Relaxed surfaces of PtCuZn2 (I4/mmm)

Miller indices refer to the conventional cell with roughly a = 3.8 Å, c = 14.7 Å. A slab's termination, or an adsorbate's site, needn't be the most stable one. Unless it was free, the lattice is the bulk crystal's, which may come from another functional.

A (114) slab (8 Cu, 8 Pt and 16 Zn atoms), relaxed in RPBE:
32
Lattice="5.547 0 0 2.7735 9.272 0 0 0 20.8957" pbc="T T F"
Zn 1.346 3.848 6.996
Zn 4.195 3.849 6.998
Zn 4.149 8.475 6.977
Zn 6.94 8.475 6.974
Pt 5.544 1.512 7.228
Cu 2.772 1.566 7.171
Cu 2.768 6.155 7.156
Pt 5.545 6.189 7.248
Cu 5.543 4.446 9.344
Pt 2.772 4.471 9.315
Cu 2.771 9.09 9.334
Pt 5.543 9.119 9.336
Zn 1.397 2.168 9.358
Zn 4.147 2.165 9.358
Zn 4.152 6.81 9.368
Zn 6.937 6.811 9.368
Zn 1.377 0.468 11.538
Zn 4.174 0.47 11.537
Zn 4.157 5.096 11.528
Zn 6.942 5.097 11.528
Cu 2.776 2.817 11.561
Pt 5.551 2.788 11.559
Pt 2.775 7.436 11.58
Cu 5.551 7.461 11.552
Pt 5.549 5.719 13.648
Pt 2.777 1.124 13.667
Cu 5.548 1.069 13.725
Cu 2.779 5.752 13.74
Zn 1.398 3.432 13.919
Zn 4.154 3.432 13.922
Zn 4.201 8.059 13.899
Zn 6.899 8.058 13.898

A (114) slab with H added as an adsorbate (8 Cu, 1 H, 8 Pt and 16 Zn atoms), relaxed in RPBE with the first 16 atoms held:
33
Lattice="5.547 0 0 2.7735 9.272 0 0 0 20.8957" pbc="T T F"
Zn 1.346 3.848 5.746
Zn 4.195 3.849 5.748
Zn 4.149 8.475 5.727
Zn 6.94 8.475 5.724
Cu 2.772 1.566 5.921
Cu 2.768 6.155 5.906
Pt 5.544 1.512 5.978
Pt 5.545 6.189 5.998
Zn 1.397 2.168 8.108
Zn 4.147 2.165 8.108
Cu 5.543 4.446 8.094
Pt 2.772 4.471 8.065
Zn 4.152 6.81 8.118
Zn 6.937 6.811 8.118
Cu 2.771 9.09 8.084
Pt 5.543 9.119 8.086
Zn 1.369 0.474 10.277
Zn 4.164 0.471 10.279
Cu 2.765 2.831 10.292
Pt 5.54 2.812 10.333
Zn 4.158 5.116 10.277
Zn 6.92 5.116 10.279
Cu 5.54 7.431 10.299
Pt 2.766 7.443 10.359
Pt 2.763 1.142 12.402
Cu 5.539 1.099 12.47
Cu 2.762 5.777 12.486
Pt 5.536 5.755 12.488
Zn 1.402 3.434 12.638
Zn 4.126 3.434 12.639
Zn 4.185 8.107 12.631
Zn 6.891 8.115 12.629
H 5.532 5.627 14.081

A (114) slab with H added as an adsorbate (8 Cu, 1 H, 8 Pt and 16 Zn atoms), relaxed in RPBE with the first 16 atoms held:
33
Lattice="5.547 0 0 2.7735 9.272 0 0 0 20.8957" pbc="T T F"
Zn 1.346 3.848 5.746
Zn 4.195 3.849 5.748
Zn 4.149 8.475 5.727
Zn 6.94 8.475 5.724
Cu 2.772 1.566 5.921
Cu 2.768 6.155 5.906
Pt 5.544 1.512 5.978
Pt 5.545 6.189 5.998
Zn 1.397 2.168 8.108
Zn 4.147 2.165 8.108
Cu 5.543 4.446 8.094
Pt 2.772 4.471 8.065
Zn 4.152 6.81 8.118
Zn 6.937 6.811 8.118
Cu 2.771 9.09 8.084
Pt 5.543 9.119 8.086
Zn 1.362 0.483 10.288
Zn 4.15 0.477 10.32
Cu 2.765 2.801 10.313
Pt 5.539 2.793 10.326
Zn 4.135 5.097 10.266
Zn 6.931 5.103 10.267
Pt 2.761 7.455 10.336
Cu 5.533 7.479 10.295
Pt 5.526 5.721 12.38
Cu 5.482 1.091 12.522
Pt 2.716 1.164 12.494
Cu 2.751 5.762 12.487
Zn 1.388 3.496 12.644
Zn 4.172 7.988 12.617
Zn 6.869 8.057 12.636
Zn 4.13 3.465 12.695
H 1.436 0.817 13.562
